Relaxed structures from a DFT study of N2 adsorbed on Ru/Si-terminated CsCl-type RuSi(110)

They can include metastable forms and reference structures, such as a clean host or a free molecule. Learned potentials proposed many of the starting structures, and made any amorphous part.

A slab (N2Ru32Si32), relaxed in rev-vdW-DF2 with the first 32 atoms held:
66
Lattice="10.1525 0 0 -3.3842 9.5719 0 0 0 22.5" pbc="T T F"
Ru 0.846 1.196 6
Si 3.384 1.196 6
Ru 5.922 1.196 6
Si 8.46 1.196 6
Si 0 3.59 6
Ru 2.538 3.59 6
Si 5.076 3.59 6
Ru 7.614 3.59 6
Ru -0.846 5.982 6
Si 1.692 5.982 6
Ru 4.23 5.982 6
Si 6.768 5.982 6
Si -1.692 8.375 6
Ru 0.846 8.375 6
Si 3.384 8.375 6
Ru 5.922 8.375 6
Si 0 0 8.072
Ru 2.538 0 8.072
Si 5.076 0 8.072
Ru 7.614 0 8.072
Ru -0.846 2.393 8.072
Si 1.692 2.393 8.072
Ru 4.23 2.393 8.072
Si 6.768 2.393 8.072
Si -1.692 4.786 8.072
Ru 0.846 4.786 8.072
Si 3.384 4.786 8.072
Ru 5.922 4.786 8.072
Ru -2.538 7.179 8.072
Si 0 7.179 8.072
Ru 2.538 7.179 8.072
Si 5.076 7.179 8.072
Ru 0.838 1.194 10.093
Ru 5.925 1.194 10.081
Ru 2.536 3.591 10.08
Ru 7.622 3.591 10.093
Ru -0.899 6.019 10.135
Ru 4.229 5.99 10.093
Ru 5.975 8.338 10.135
Ru 0.847 8.367 10.093
Si 3.386 1.2 10.171
Si 8.458 1.2 10.182
Si 0.003 3.585 10.182
Si 5.074 3.586 10.171
Si 1.697 5.981 10.182
Si 6.755 5.964 10.192
Si -1.679 8.393 10.192
Si 3.38 8.376 10.183
Ru 2.553 0.02 12.12
Ru -0.846 2.393 12.136
Ru 4.23 2.393 12.111
Ru 0.845 4.786 12.114
Ru 5.907 4.765 12.12
Ru 2.538 7.179 12.136
Ru 4.232 9.571 12.114
Si -0.002 0.028 12.231
Si 8.462 4.756 12.23
Si 0.028 7.187 12.23
Si 5.049 7.17 12.23
Si 5.091 0.012 12.289
Si 1.699 2.411 12.289
Si 6.761 2.374 12.289
Si 3.369 4.773 12.289
Ru -2.539 7.179 12.312
N -2.532 7.174 14.297
N -2.526 7.169 15.414

A slab (N2Ru32Si32), relaxed in rev-vdW-DF2 with the first 32 atoms held:
66
Lattice="10.1525 0 0 -3.3842 9.5719 0 0 0 22.5" pbc="T T F"
Ru 0.846 1.196 6
Si 3.384 1.196 6
Ru 5.922 1.196 6
Si 8.46 1.196 6
Si 0 3.59 6
Ru 2.538 3.59 6
Si 5.076 3.59 6
Ru 7.614 3.59 6
Ru -0.846 5.982 6
Si 1.692 5.982 6
Ru 4.23 5.982 6
Si 6.768 5.982 6
Si -1.692 8.375 6
Ru 0.846 8.375 6
Si 3.384 8.375 6
Ru 5.922 8.375 6
Si 0 0 8.072
Ru 2.538 0 8.072
Si 5.076 0 8.072
Ru 7.614 0 8.072
Ru -0.846 2.393 8.072
Si 1.692 2.393 8.072
Ru 4.23 2.393 8.072
Si 6.768 2.393 8.072
Si -1.692 4.786 8.072
Ru 0.846 4.786 8.072
Si 3.384 4.786 8.072
Ru 5.922 4.786 8.072
Ru -2.538 7.179 8.072
Si 0 7.179 8.072
Ru 2.538 7.179 8.072
Si 5.076 7.179 8.072
Ru 0.846 1.196 10.09
Ru 5.923 1.196 10.09
Ru 2.538 3.59 10.09
Ru 7.613 3.59 10.091
Ru -0.846 5.982 10.091
Ru 4.231 5.982 10.091
Ru 0.846 8.375 10.09
Ru 5.922 8.375 10.09
Si 3.384 1.196 10.183
Si 8.461 1.196 10.183
Si 0 3.589 10.183
Si 5.076 3.59 10.183
Si 1.692 5.982 10.184
Si 6.768 5.983 10.183
Si -1.692 8.376 10.183
Si 3.384 8.375 10.184
Ru 2.538 0 12.126
Ru 7.615 0 12.126
Ru -0.846 2.393 12.126
Ru 4.23 2.392 12.125
Ru 0.846 4.786 12.126
Ru 5.922 4.786 12.127
Ru -2.538 7.18 12.126
Ru 2.539 7.178 12.126
Si 0.001 0.001 12.273
Si 5.076 0 12.273
Si 1.692 2.392 12.273
Si 6.768 2.391 12.268
Si -1.691 4.787 12.269
Si 3.383 4.784 12.271
Si 0 7.179 12.273
Si 5.077 7.181 12.271
N 6 4.664 15.807
N 6.719 3.982 16.285
